Relaxed structures: amorphous SiO2/HfO2 with an oxide layer of 50% In and 50% W

Each slab has the added oxide between SiO2 below and HfO2 above. Learned potentials melted, quenched and relaxed it. DFT then relaxed only its middle, for up to 12 steps.

A slab (Hf24In4O114Si24W4), relaxed in r2SCAN:
170
Lattice="10.5 0 0 0 10.5 0 0 0 30" pbc="T T F"
O 2.502 4.258 5.114
O 5.231 5.897 5.336
O 10.445 3.09 5.532
Si 3.899 4.96 5.763
O 7.493 2.953 5.957
O 7.966 6.501 5.992
Si 1.437 3.488 6.127
O 4.702 3.563 6.091
Si 9.06 3.06 6.473
Si 6.396 6.218 6.48
O 0.376 6.528 6.505
O 3.147 6.063 6.736
O 2.119 2.193 6.791
Si 6.14 3.351 6.84
Si 9.309 6.097 6.875
O 9.16 4.525 7.117
O 5.918 7.503 7.335
O 6.425 4.864 7.417
Si 1.668 5.991 7.426
O 9.197 1.808 7.506
O 1.319 4.409 7.487
O 5.834 2.175 7.91
O 5.696 10.062 8.074
O 3.481 0.656 8.156
Si 2.323 1.757 8.343
O 9.209 6.753 8.324
Si 6.169 8.598 8.495
Si 5.029 0.92 8.574
O 7.749 8.847 8.686
O 0.892 1.212 8.865
O 1.892 6.64 8.906
Si 9.854 1.72 8.988
Si 8.733 7.791 9.431
O 2.967 2.7 9.516
O 9.594 3.13 9.733
O 9.127 0.584 9.844
O 5.566 8.07 9.935
O 5.021 1.167 10.181
O 9.928 8.599 10.182
Si 1.788 6.087 10.437
O 0.461 5.168 10.527
O 7.859 6.96 10.523
O 3.159 5.274 10.616
Si 3.851 2.124 10.788
Si 9.661 10.023 10.947
Si 10.3 3.799 11.019
Si 6.341 7.143 11.032
O 5.679 5.695 11.195
O 0.922 2.765 11.516
O 0.514 0.101 11.642
O 4.56 3.324 11.581
Si 4.324 4.93 11.675
O 1.632 7.138 11.663
O 2.929 1.228 11.792
O 8.437 9.817 11.971
Si 1.361 1.371 12.176
O 9.295 4.044 12.266
O 6.364 7.828 12.55
O 3.88 5.342 13.126
O 8.408 6.314 13.183
Si 1.184 7.066 13.231
O 0.014 8.19 13.447
Si 9.383 5.067 13.523
In 7.772 0.208 13.591
O 0.413 5.65 13.623
O 7.132 2.149 13.744
Si 7.338 7.331 13.749
O 1.125 1.545 13.763
O 2.333 7.442 14.258
O 8.133 8.598 14.488
O 5.908 0.178 14.626
In 4.051 6.489 14.719
O 9.839 10.402 14.671
Si 9.811 8.77 14.76
O 5.289 3.848 14.865
O 8.854 4.472 14.918
O 6.376 6.634 14.882
Si 0.392 1.138 15.142
W 5.925 2.282 15.116
O 4.698 8.422 15.506
O 9.743 2.065 15.738
O 4.356 1.405 15.945
O 1.522 0.966 16.242
O 10.397 8.341 16.174
W 4.997 9.999 16.185
O 6.998 2.347 16.529
O 8.388 6.718 16.48
Hf 8.857 3.482 16.649
O 4.779 5.877 16.628
W 6.717 6.319 16.825
O 2.14 6.156 16.859
In 0.058 6.538 17.082
O 10.489 4.385 17.272
O 6.397 9.902 17.272
O 3.321 3.703 17.418
O 3.56 10.002 17.358
O 7.096 4.686 17.48
Hf 2.799 1.67 17.626
W 3.354 5.427 17.962
O 6.402 7.352 18.245
O 3.841 7.223 18.662
O 1.621 0.124 18.908
O 8.757 0.261 18.867
O 4.437 1.515 18.871
O 1.482 2.612 18.937
O 8.723 3.125 18.938
O 9.795 6.035 18.937
O 1.326 8.046 19.023
O 8.747 8.259 19.136
Hf 3.106 9.113 19.216
Hf 7.11 9.413 19.216
Hf 0.095 4.119 19.392
O 4.756 5.101 19.377
O 2.002 5.235 19.355
Hf 10.348 9.512 19.399
In 6.532 3.965 19.451
O 5.092 9.231 19.695
Hf 5.235 6.994 20.316
O 7.002 5.698 20.432
Hf 8.63 1.56 20.484
O 6.899 0.347 20.59
Hf 1.665 1.44 20.631
Hf 1.389 6.724 20.636
Hf 8.715 6.721 20.558
Hf 4.856 0.944 20.704
O 10.34 0.28 20.884
O 3.131 10.397 20.876
O 6.897 2.755 21.01
O 10.394 2.767 21
O 3.29 7.662 21.014
O 6.95 8.088 20.964
O 3.377 2.489 21.118
O 10.396 5.396 21.098
O 10.374 8.093 21.062
O 1.612 1.578 22.695
O 5.11 1.578 22.696
O 8.612 1.581 22.694
O 1.613 6.829 22.697
O 5.111 6.829 22.698
O 8.615 6.83 22.697
O 1.618 4.106 22.892
O 5.116 4.105 22.891
O 8.617 4.107 22.889
O 1.616 9.354 22.891
O 5.115 9.354 22.892
O 8.616 9.356 22.889
Hf 3.366 2.99 23.181
Hf 6.867 2.992 23.179
Hf 10.366 2.992 23.179
Hf 3.365 8.241 23.183
Hf 6.866 8.242 23.18
Hf 10.365 8.242 23.181
Hf 1.616 0.327 24.279
Hf 5.117 0.327 24.28
Hf 8.617 0.328 24.278
Hf 1.618 5.577 24.282
Hf 5.118 5.575 24.282
Hf 8.618 5.576 24.281
O 3.362 1.62 24.654
O 6.863 1.621 24.65
O 10.363 1.621 24.651
O 3.369 4.428 24.706
O 6.869 4.43 24.705
O 10.367 4.43 24.705
O 3.363 6.87 24.657
O 6.864 6.871 24.653
O 10.366 6.871 24.655
O 3.367 9.679 24.706
O 6.868 9.68 24.704
O 10.366 9.68 24.705

A slab (Hf24In4O114Si24W4), relaxed in r2SCAN:
170
Lattice="10.5 0 0 0 10.5 0 0 0 30" pbc="T T F"
O 4.016 4.548 5.389
O 1.372 5.433 5.508
O 9.2 5.596 5.461
O 5.059 8.904 5.47
O 6.581 5.103 5.595
O 3.246 7.139 5.568
O 7.426 7.683 5.634
O 7.062 10.428 5.707
O 5.934 2.507 5.753
O 2.529 9.743 5.847
O 8.515 2.015 5.856
O 0.161 3.307 6.029
Si 2.9 5.617 5.976
Si 7.759 6.128 6.043
Si 5.436 4.038 6.06
Si 3.629 8.592 6.14
Si 6.535 8.962 6.136
O 0.315 0.647 6.159
Si 0.003 4.905 6.182
Si 7.073 1.446 6.286
Si 9.963 1.967 6.559
Si 1.467 10.311 6.932
O 2.956 5.472 7.601
O 5.168 4.098 7.675
O 7.894 6.068 7.654
O 0.84 8.974 7.65
O 10.377 5.223 7.781
O 3.792 8.636 7.776
O 6.391 8.9 7.775
O 7.075 1.338 7.905
O 2.117 0.875 8.005
O 5.305 6.587 8.135
O 9.82 1.981 8.178
O 9.008 9.912 8.347
Si 4.356 5.309 8.4
O 4.625 1.343 8.484
Si 5.158 8.145 8.517
Si 9.157 5.873 8.634
Si 8.579 0.953 8.678
Si 10.205 8.893 8.81
O 9.667 7.387 9.087
Si 3.058 1.421 9.272
Si 5.343 2.237 9.611
O 6.491 3.406 9.559
O 8.633 4.985 9.909
O 4.186 5.333 10.032
O 5.091 8.528 10.074
O 0.427 9.528 10.146
O 1.559 1.621 10.21
O 3.837 2.65 10.184
O 8.582 0.976 10.3
O 3.129 10.404 10.291
O 6.075 1.177 10.604
Si 7.415 4.18 10.642
Si 1.447 0.126 10.736
Si 4.047 9.205 11.095
Si 7.469 1.43 11.386
O 6.424 5.152 11.45
Si 4.811 5.419 11.546
O 2.771 8.384 11.54
O 7.875 2.994 11.693
O 4.817 9.88 12.342
O 1.215 0.026 12.365
O 4.719 6.798 12.358
O 4.063 4.356 12.567
O 7.208 0.546 12.738
O 1.015 6.675 12.846
O 5.09 2.006 12.859
Si 5.612 0.507 13.192
Hf 1.752 8.4 13.246
O 2.469 2.285 13.294
Si 3.928 2.981 13.377
Si 1.508 1.045 13.69
O 0.098 1.617 14.202
In 4.95 6.808 14.359
O 7.013 6.324 14.531
O 3.262 8.033 14.513
In 0.297 6.076 14.611
O 2.262 10.412 14.572
O 5.197 0.287 14.743
O 9.24 4.617 14.789
O 0.421 8.31 14.805
O 4.285 3.221 15.003
O 7.427 1.973 15.195
Hf 9.234 2.665 15.22
O 2.072 5.061 15.247
O 8.044 9.101 15.651
Hf 3.726 9.527 15.811
W 7.873 5.775 15.976
O 5.382 8.283 15.997
O 4.458 5.759 16.206
Hf 5.843 2.06 16.312
O 9.543 6.599 16.29
O 7.13 4.239 16.425
W 3.214 4.307 16.411
O 1.927 2.821 16.457
In 10.044 8.826 16.508
O 0.495 0.368 16.846
O 3.379 0.749 16.917
W 6.91 9.099 17.025
O 5.963 0.143 17.089
O 9.621 2.67 17.091
O 7.094 6.941 17.187
W 1.791 1.345 17.545
O 4.534 3.26 17.475
O 3.082 8.382 17.476
O 2.566 4.936 17.988
Hf 4.762 6.889 18.02
O 6.842 2.317 18.172
O 8.242 9.572 18.161
O 0.087 8.668 18.456
O 5.798 8.494 18.63
O 9.052 4.882 18.738
Hf 8.65 2.866 18.825
O 5.531 5.316 18.867
O 2.065 10.463 18.956
O 1.949 2.334 19.145
Hf 2.008 8.408 19.321
Hf 5.583 3.456 19.465
O 9.522 1.279 19.602
O 3.42 6.843 19.624
O 4.747 1.383 19.896
O 0.932 6.642 19.892
Hf 9.422 9.882 19.883
Hf 2.406 5.118 20.04
In 5.735 10.013 20.069
Hf 9.787 5.67 20.267
Hf 2.886 0.984 20.443
O 7.391 3.539 20.451
O 3.867 3.821 20.601
O 0.549 4.197 20.589
O 7.618 9.301 20.642
O 3.723 9.453 20.568
O 0.634 9.218 20.733
O 2.283 5.226 22.244
O 5.784 5.227 22.243
O 9.283 5.226 22.242
O 2.281 10.478 22.256
O 5.784 10.477 22.253
O 9.281 10.477 22.258
O 2.283 2.697 22.443
O 5.78 2.698 22.444
O 9.281 2.699 22.444
O 2.283 7.952 22.448
O 5.781 7.951 22.447
O 9.282 7.951 22.448
Hf 0.532 3.812 22.725
Hf 4.032 3.811 22.727
Hf 7.531 3.813 22.725
Hf 0.532 9.065 22.74
Hf 4.033 9.064 22.738
Hf 7.532 9.065 22.739
Hf 2.282 1.228 23.838
Hf 5.781 1.226 23.837
Hf 9.28 1.23 23.839
Hf 2.282 6.473 23.83
Hf 5.781 6.474 23.83
Hf 9.281 6.472 23.83
O 0.531 5.178 24.2
O 4.033 5.177 24.2
O 7.534 5.178 24.2
O 0.533 10.432 24.215
O 4.036 10.43 24.212
O 7.53 10.431 24.214
O 0.532 2.374 24.255
O 4.03 2.372 24.258
O 7.53 2.374 24.256
O 0.532 7.618 24.259
O 4.03 7.618 24.26
O 7.53 7.618 24.258

A slab (Hf24In4O114Si24W4), relaxed in r2SCAN:
170
Lattice="10.5 0 0 0 10.5 0 0 0 30" pbc="T T F"
O 6.726 3.791 5.122
O 4.233 2.712 5.192
O 1.91 1.123 5.582
O 9.252 4.657 5.618
Si 5.255 3.833 5.807
O 4.84 5.424 5.786
O 0.233 6.815 5.935
O 0.331 9.541 5.957
Si 3.357 1.663 6.108
Si 7.985 3.82 6.15
O 4.16 0.255 6.336
O 8.543 8.26 6.411
O 8.288 2.269 6.469
Si 10.364 5.351 6.574
Si 10.164 8.204 6.57
Si 1.011 0.326 6.683
O 1.026 4.237 6.717
O 6.202 9.382 6.81
O 4.175 7.852 6.942
Si 4.406 6.244 7.152
Si 4.647 9.438 7.189
O 10.489 1.35 7.389
O 2.946 2.609 7.389
O 5.408 3.419 7.404
O 7.623 4.59 7.54
O 3.037 5.492 7.543
Si 7.622 9.087 7.464
Si 8.918 1.454 7.707
Si 2.288 4.052 7.718
O 8.337 10.475 7.801
O 1.908 10.267 7.907
O 9.9 5.67 8.106
O 10.433 8.205 8.185
Si 6.268 4.406 8.393
O 5.475 5.844 8.36
O 4.267 9.809 8.73
O 7.386 8.302 8.849
O 8.599 2.178 9.104
Si 10.288 6.881 9.112
O 2.087 4.019 9.324
Si 2.771 10.171 9.257
O 6.547 3.679 9.819
O 1.175 6.489 9.847
O 2.699 1.058 10.103
Si 7.613 2.551 10.34
O 9.162 7.097 10.266
Si 7.927 8.127 10.345
O 2.268 9.002 10.287
Si 1.408 4.996 10.419
O 10.446 4.34 10.634
O 6.93 1.202 10.965
O 8.434 9.545 10.955
O 0.382 1.758 11.245
O 6.683 7.623 11.263
Si 1.945 1.351 11.522
O 8.509 3.078 11.583
O 4.444 9.188 11.606
Si 10.115 3.146 11.669
O 2.172 5.021 11.849
Si 2.816 9.134 11.821
Si 7.68 0.11 11.919
Si 5.695 8.415 12.275
O 2.614 2.539 12.386
O 2.127 10.489 12.388
O 6.632 9.67 12.851
Si 1.92 3.883 13.01
O 2.583 8.005 12.957
O 8.595 0.714 13.094
O 0.289 3.593 13.083
O 5.125 7.383 13.381
Si 3.713 7.85 14.143
O 2.466 4.295 14.436
In 8.02 10.213 14.731
O 4.135 9.25 14.83
O 9.614 8.758 14.969
O 4.944 2.327 15.349
O 3.221 6.838 15.288
O 1.989 1.467 15.751
O 7.261 8.694 15.891
In 3.107 3.319 16.033
O 7.376 1.212 16.092
O 7.975 6.152 16.308
W 9.211 7.608 16.265
O 0.242 6.708 16.462
In 5.32 8.924 16.451
O 1.657 9.052 16.619
O 6.517 3.858 16.73
W 5.909 1.963 16.78
W 1.458 0.292 16.981
Hf 2.365 6.963 17.067
O 4.999 0.36 17.204
O 10.272 0.721 17.411
O 3.025 5.026 17.521
O 4.036 7.974 17.713
O 4.2 2.75 17.768
W 7.475 5.034 17.752
O 9.15 8.408 17.818
O 8.97 4.178 18.057
O 2.5 0.695 18.341
O 6.241 1.841 18.867
O 7.52 6.461 18.932
O 2.158 7.137 19.147
Hf 4.456 0.809 19.222
Hf 4.087 4.326 19.177
O 6.314 4.319 19.172
O 5.572 9.453 19.386
In 9.849 0.865 19.521
O 0.57 2.736 19.524
O 0.394 9.487 19.52
O 10.236 6.096 19.742
O 4.824 6.179 19.685
Hf 4.04 8.022 19.823
Hf 9.385 8.018 19.871
Hf 9.61 4.14 20.076
O 8.42 9.929 20.099
O 8.578 2.316 20.316
O 3.659 2.42 20.266
O 3.339 10.016 20.381
O 2.608 4.649 20.494
Hf 6.696 2.777 20.809
Hf 6.548 6.04 20.897
Hf 1.478 6.272 20.924
Hf 6.735 9.505 21.021
Hf 1.82 2.759 21.061
O 7.992 4.585 21.137
O 7.881 7.694 21.124
Hf 1.589 9.517 21.111
O 5.835 0.916 21.352
O 2.742 7.777 21.438
O 0.73 0.919 21.455
O 5.443 4.317 21.519
O 0.179 7.928 21.519
O 5.441 7.881 21.49
O 0.424 4.338 21.583
O 1.49 2.639 23.162
O 6.739 2.642 23.161
O 1.487 6.13 23.163
O 6.739 6.132 23.163
O 1.486 9.631 23.159
O 6.735 9.636 23.158
O 9.459 9.634 23.35
O 4.212 2.632 23.362
O 9.46 2.634 23.356
O 4.21 6.13 23.363
O 9.46 6.133 23.359
O 4.207 9.628 23.356
Hf 0.073 0.883 23.642
Hf 5.321 0.88 23.643
Hf 0.076 4.383 23.646
Hf 5.326 4.382 23.649
Hf 0.072 7.882 23.642
Hf 5.321 7.88 23.645
Hf 2.737 2.63 24.749
Hf 7.988 2.632 24.746
Hf 7.987 6.133 24.748
Hf 2.735 9.626 24.746
Hf 7.987 9.632 24.742
Hf 2.736 6.127 24.751
O 1.439 0.884 25.116
O 6.69 0.886 25.115
O 1.443 4.382 25.124
O 6.693 4.385 25.125
O 1.439 7.879 25.118
O 6.691 7.887 25.116
O 3.88 0.874 25.169
O 9.132 0.88 25.167
O 3.885 4.378 25.175
O 9.135 4.381 25.169
O 3.88 7.88 25.173
O 9.132 7.886 25.168

A slab (Hf24In4O114Si24W4), relaxed in r2SCAN:
170
Lattice="10.5 0 0 0 10.5 0 0 0 30" pbc="T T F"
O 2.177 1.953 5.003
O 4.917 3.121 5.265
O 10.025 1.533 5.421
O 7.594 2.522 5.517
O 1.139 9.95 5.523
O 7.888 10.375 5.65
Si 1.027 1.058 5.781
Si 3.613 2.255 5.776
O 4.228 0.771 5.95
O 7.317 7.693 6.047
Si 8.544 1.323 6.066
Si 6.32 3.353 6.102
O 6.665 4.953 6.109
O 0.892 7.412 6.262
O 9.104 5.886 6.383
O 3.289 8.769 6.401
O 0.946 4.78 6.604
Si 1.653 8.799 6.57
Si 7.343 9.203 6.65
Si 7.544 6.204 6.69
Si 0.102 6.146 6.911
Si 4.272 9.977 6.919
O 5.803 9.532 7.042
O 3.107 3.1 7.076
O 1.308 1.248 7.387
O 6.145 2.661 7.58
Si 2.081 4.221 7.611
O 8.712 1.345 7.71
O 8.376 9.32 7.93
O 3.034 5.487 7.967
O 1.35 9.315 8.112
O 3.615 0.023 8.304
O 7.179 6.339 8.268
Si 2.012 0.276 8.498
O 10.498 6.438 8.491
Si 8.544 0.18 8.834
O 1.497 3.727 9.05
O 5.328 4.513 9.09
Si 5.861 2.988 9.154
Si 4.048 5.461 9.226
O 4.721 6.905 9.342
Si 6.322 7.028 9.48
O 6.382 8.637 9.643
O 4.75 2.019 9.738
O 9.905 10.477 9.652
O 9.025 4.745 9.814
O 7.4 0.388 9.96
O 1.714 0.887 9.989
Si 10.066 5.96 9.956
O 7.211 2.985 10.054
O 9.794 2.356 10.601
Si 1.823 4.253 10.579
O 3.264 5.016 10.56
Si 0.144 0.968 10.693
Si 8.601 3.46 10.7
O 9.43 7.245 10.718
Si 6.717 9.697 10.802
O 0.758 5.425 10.902
O 6.917 6.494 10.919
In 3.507 1.799 11.261
O 1.914 3.045 11.622
Si 8.117 7.322 11.643
O 5.506 10.328 11.682
O 7.689 8.883 11.848
O 0.209 0.337 12.132
O 8.426 3.899 12.262
O 3.147 0.171 12.585
O 4.787 2.833 12.681
O 4.417 8.185 12.744
Si 4.506 9.788 12.864
O 8.47 6.707 13.116
O 0.66 5.914 13.612
O 6.028 5.253 13.733
In 1.324 0.266 13.79
Hf 7.998 4.679 13.977
O 3.406 4.779 13.969
In 5.031 6.949 14.181
W 5.015 3.469 14.297
O 4.964 10.122 14.382
Hf 9.854 7.495 14.542
O 6.754 3.098 14.593
O 0.843 8.866 14.63
O 0.52 1.762 14.839
W 1.965 5.575 14.763
O 4.241 2.13 15.22
O 9.316 3.737 15.24
O 3.114 7.102 15.162
O 8.579 8.681 15.417
O 8.712 6.115 15.628
O 2.536 10.438 15.577
Si 9.901 2.293 15.787
O 1.443 4.366 15.876
O 0.744 6.794 16.047
W 4.343 0.235 16.135
O 8.73 1.195 16.077
O 4.938 4.639 16.102
O 6.03 6.961 16.082
Hf 2.108 8.49 16.277
O 6.194 0.486 16.409
O 4.097 9.065 16.83
Hf 7.762 7.76 16.912
Hf 9.937 5.016 17.02
Si 7.643 0.627 17.098
O 10.399 2.909 17.23
W 5.126 5.812 17.454
O 3.943 1.144 17.666
O 3.397 6.148 17.724
O 7.898 9.651 17.803
O 8.287 4.406 17.872
O 9.137 6.961 18.127
O 1.619 8.142 18.301
O 7.57 1.498 18.475
O 0.956 4.875 18.542
O 5.892 7.356 18.49
O 0.668 0.796 18.565
O 5.728 4.685 18.667
Hf 0.618 2.652 19.099
Hf 7.407 3.482 19.349
Hf 2.032 6.433 19.296
Hf 4.152 1.023 19.676
In 1.206 9.774 19.753
O 5.733 10.144 19.756
O 2.47 2.347 19.913
O 9.253 2.733 19.924
Hf 7.82 10.351 19.931
O 5.674 2.413 19.996
O 9.675 9.333 20.074
O 3.277 9.682 20.055
Hf 9.065 7.333 20.16
Hf 5.291 8.181 20.251
O 3.814 6.59 20.409
O 7.778 5.814 20.498
O 0.434 6.534 20.543
O 7.329 8.463 20.485
O 0.546 3.871 21.357
O 7.444 3.612 21.54
O 3.939 3.913 21.505
O 7.677 1.008 21.577
O 0.479 1.376 21.698
O 3.996 1.374 21.741
Hf 2.236 2.846 21.951
Hf 9.332 2.832 21.978
Hf 5.588 2.889 21.992
O 9.212 7.249 22.297
O 2.198 7.253 22.298
O 5.699 7.253 22.293
Hf 0.469 5.716 22.497
Hf 3.969 5.719 22.495
Hf 7.474 5.717 22.495
O 2.218 4.73 22.994
O 5.719 4.733 22.992
O 9.218 4.726 23.003
O 2.203 9.824 22.975
O 5.708 9.825 22.963
O 9.203 9.82 22.978
Hf 0.448 0.422 23.522
Hf 3.95 0.425 23.512
Hf 7.451 0.424 23.524
O 2.208 1.76 23.677
O 5.707 1.76 23.68
O 9.209 1.756 23.695
Hf 2.205 8.156 24.104
Hf 5.706 8.161 24.099
Hf 9.209 8.152 24.105
O 0.459 6.901 24.242
O 3.959 6.905 24.236
O 7.459 6.907 24.233
O 0.454 9.342 24.824
O 3.961 9.347 24.815
O 7.448 9.345 24.824

A slab (Hf24In4O114Si24W4), relaxed in r2SCAN:
170
Lattice="10.5 0 0 0 10.5 0 0 0 30" pbc="T T F"
O 7.251 0.693 5.379
O 0.292 7.362 5.409
O 4.544 0.043 5.462
O 1.915 9.595 5.534
O 9.718 9.804 5.494
O 3.735 7.748 5.604
O 0.119 4.393 5.827
O 5.562 2.706 5.852
Si 5.759 1.071 6.016
Si 0.486 8.895 5.979
Si 3.477 9.357 5.984
Si 8.717 0.44 6.11
O 9.642 1.796 6.109
O 4.323 5.068 6.109
Si 0.344 5.976 6.306
Si 3.5 6.407 6.566
Si 5.507 4.121 6.724
Si 10.071 3.192 6.821
O 1.92 6.02 6.783
O 6.832 5.11 6.856
O 9.479 6.137 7.235
O 5.866 0.78 7.612
O 8.721 3.647 7.586
O 0.529 8.757 7.613
O 3.595 9.379 7.613
O 8.28 10.356 7.582
Si 8.234 5.179 7.723
O 0.654 3.058 8.037
O 4.152 6.838 7.993
O 6.113 8.684 7.998
O 5.189 3.599 8.232
Si 6.819 10.139 8.265
Si 4.563 8.34 8.417
O 0.574 0.648 8.609
O 3.006 2.004 8.758
Si 1.402 1.997 8.98
Si 0.458 9.596 8.985
O 8.088 5.469 9.325
Si 4.106 3.11 9.357
O 3.234 4.398 9.744
O 9.569 9.308 9.794
O 4.324 8.827 9.903
O 6.839 10.399 9.888
O 1.605 9.037 9.961
O 1.06 2.265 10.535
O 4.895 2.437 10.603
Si 8.172 5.789 10.9
O 8.489 7.339 11.119
O 1.572 6.689 11.304
Si 9.266 8.736 11.274
Si 1.556 8.264 11.388
In 2.681 5.048 11.53
O 6.695 5.419 11.479
O 4.509 6.935 11.496
Si 4.306 8.543 11.46
Si 6.763 10.264 11.488
O 9.219 4.97 11.862
O 8.204 9.708 12.026
Si 0.96 2.401 12.12
O 0.147 8.683 12.109
O 5.557 9.349 12.059
O 2.884 8.861 12.161
In 5.742 2.993 12.337
O 6.715 1.098 12.43
Si 5.47 5.992 12.375
O 9.828 2.49 12.534
O 4.528 4.706 12.644
O 1.651 3.719 12.66
O 1.435 1.027 12.858
Si 9.115 3.897 13.076
O 7.597 3.408 13.301
O 5.924 6.81 13.642
In 8.272 1.183 13.812
O 9.854 10.447 14.223
Si 0.791 0.635 14.298
O 5.241 2.828 14.476
O 9.794 4.145 14.564
O 8.168 7.185 14.823
O 3.294 7.565 14.776
O 0.409 7.486 15.01
O 1.853 10.072 15.023
O 0.785 1.992 15.196
O 5.96 9.311 15.296
Hf 6.112 7.272 15.517
W 1.926 8.304 15.495
O 8.658 2.024 15.665
Si 10.005 2.905 15.672
O 5.065 5.425 15.787
W 5.334 3.68 16.015
W 9.283 7.248 16.256
O 6.301 1.234 16.425
O 6.899 3.785 16.877
W 5.637 10.16 16.884
O 10.076 5.904 17.017
O 4.087 3.022 17.131
O 7.531 7.144 17.13
O 10.329 3.232 17.234
O 4.924 7.979 17.184
O 2.092 8.058 17.267
O 9.9 8.578 17.325
O 3.978 0.086 17.404
O 6.825 9.562 18.143
In 7.419 2.305 18.218
O 2.051 6.05 18.743
Hf 3.807 7.327 18.746
O 1.82 0.848 18.751
O 9.067 1.245 18.84
Hf 3.697 1.911 18.822
O 5.512 6.056 18.837
O 5.694 1.257 18.938
Hf 0.366 2.343 18.901
Hf 0.499 7.504 18.909
Hf 6.972 7.579 19.085
O 2.177 3.271 19.212
O 8.998 6.826 19.233
O 7.474 3.952 19.721
O 2.36 8.415 19.74
O 5.098 8.474 19.829
O 0.014 9.152 19.994
O 4.493 3.315 20.076
O 10.455 3.868 20.153
Hf 1.988 4.916 20.346
Hf 5.613 4.825 20.398
Hf 8.962 5.199 20.388
O 7.541 9.04 20.447
Hf 1.846 10.193 20.378
Hf 5.777 10.304 20.367
Hf 8.989 10.44 20.409
O 3.757 0.621 20.662
O 3.756 6.005 20.793
O 0.416 6.298 20.805
O 0.283 1.074 20.882
O 7.186 6.277 20.905
O 7.324 1.05 20.954
O 2.044 5.075 22.511
O 5.543 5.073 22.509
O 9.041 5.076 22.512
O 2.045 10.326 22.508
O 5.542 10.322 22.51
O 9.041 10.325 22.507
O 5.543 2.349 22.704
O 2.044 2.352 22.704
O 9.042 2.352 22.703
O 2.042 7.601 22.702
O 5.543 7.598 22.704
O 9.042 7.6 22.703
Hf 0.292 1.238 22.991
Hf 3.792 1.235 22.995
Hf 7.292 1.235 22.994
Hf 0.291 6.486 22.995
Hf 3.791 6.484 22.992
Hf 7.291 6.484 22.995
Hf 2.044 3.821 24.095
Hf 5.543 3.82 24.093
Hf 9.043 3.82 24.094
Hf 2.043 9.071 24.091
Hf 5.543 9.068 24.093
Hf 9.043 9.071 24.091
O 0.292 2.673 24.519
O 3.793 2.671 24.521
O 7.293 2.671 24.52
O 0.292 5.114 24.468
O 3.793 5.112 24.466
O 7.29 5.111 24.467
O 0.292 7.924 24.519
O 3.791 7.92 24.517
O 7.293 7.921 24.52
O 0.292 10.364 24.46
O 3.792 10.361 24.467
O 7.293 10.362 24.466
